Relaxed surfaces of Li3Cd (Pm-3m)

Miller indices refer to the conventional cell with roughly a = 4.2 Å. A slab's termination, or an adsorbate's site, needn't be the most stable one. Unless it was free, the lattice is the bulk crystal's, which may come from another functional.

A (100) slab (4 Cd and 12 Li atoms), relaxed in r2SCAN with the first 8 atoms held:
16
Lattice="4.2008 0 0 0 4.2008 0 0 0 29.0828" pbc="T T F"
Li 2.1 0 11.391
Li 0 2.1 11.391
Cd 0 0 13.491
Li 2.1 2.1 13.491
Li 2.1 0 15.592
Li 0 2.1 15.592
Cd 0 0 17.692
Li 2.1 2.1 17.692
Li 2.1 0 7.255
Li 0 2.1 7.255
Cd 0 0 9.251
Li 2.1 2.1 9.316
Li 2.1 0 19.78
Li 0 2.1 19.78
Cd 0 0 21.685
Li 2.1 2.1 22.164

A (111) slab (6 Cd and 18 Li atoms), relaxed in r2SCAN:
24
Lattice="5.9408 0 0 2.9704 5.1449 0 0 0 26.5067" pbc="T T F"
Li 4.46 2.575 7.202
Li 7.421 2.575 7.202
Li 5.941 5.139 7.202
Cd 0 0 7.406
Cd 5.941 3.43 9.573
Li 1.53 0.884 9.663
Li 4.41 0.884 9.663
Li 2.97 3.378 9.663
Li 5.941 1.732 12.01
Li 4.47 4.279 12.01
Li 7.412 4.279 12.01
Cd 2.97 1.715 12.149
Cd 0 0 14.357
Li 4.47 2.581 14.496
Li 7.412 2.581 14.496
Li 5.941 5.128 14.496
Li 1.44 0.831 16.844
Li 4.501 0.831 16.844
Li 2.97 3.482 16.844
Cd 5.941 3.43 16.933
Cd 2.97 1.715 19.101
Li 5.941 1.72 19.304
Li 4.46 4.285 19.304
Li 7.421 4.285 19.304

A (110) slab (5 Cd and 15 Li atoms), relaxed in r2SCAN:
20
Lattice="4.2008 0 0 0 5.9408 0 0 0 29.2321" pbc="T T F"
Li 2.1 2.823 7.253
Li 0 5.789 8.379
Cd 0 2.819 9.001
Li 2.1 1.308 10.14
Li 2.1 4.335 10.138
Cd 0 5.794 11.583
Li 0 2.825 11.777
Li 2.1 1.31 13.116
Li 2.1 4.338 13.115
Cd 0 2.823 14.616
Li 0 5.794 14.616
Li 2.1 1.31 16.116
Li 2.1 4.338 16.117
Li 0 2.825 17.455
Cd 0 5.794 17.649
Li 2.1 1.308 19.092
Li 2.1 4.335 19.094
Cd 0 2.819 20.231
Li 0 5.789 20.853
Li 2.1 2.823 21.979

A (221) slab (8 Cd and 24 Li atoms), relaxed in r2SCAN:
32
Lattice="5.9408 0 0 2.9704 8.9113 0 0 0 25.5821" pbc="T T F"
Li 3.043 1.529 7.342
Li 3.06 8.182 7.788
Cd 6.03 7.76 8.232
Li 4.494 5.374 8.584
Li 7.563 5.371 8.576
Li 6.032 2.811 9.089
Cd 3.059 3.046 9.591
Li 1.604 0.524 10.033
Li 4.509 0.529 10.03
Cd 3.057 6.988 10.579
Li 6.028 6.847 10.863
Li 1.541 4.478 11.411
Li 4.576 4.48 11.415
Cd 6.024 2.032 11.984
Li 3.058 1.952 12.241
Li 4.547 8.416 12.791
Li 7.518 8.416 12.791
Li 3.063 5.969 13.342
Cd 6.037 5.89 13.599
Li 1.549 3.443 14.168
Li 4.584 3.442 14.17
Li 6.041 1.074 14.719
Cd 3.072 0.933 15.004
Li 4.523 7.397 15.549
Li 7.558 7.392 15.552
Cd 3.069 4.875 15.991
Li 6.039 5.11 16.493
Li 1.635 2.546 16.997
Li 4.506 2.55 17.006
Cd 0.096 0.161 17.35
Li 6.037 8.651 17.794
Li 3.084 6.392 18.24
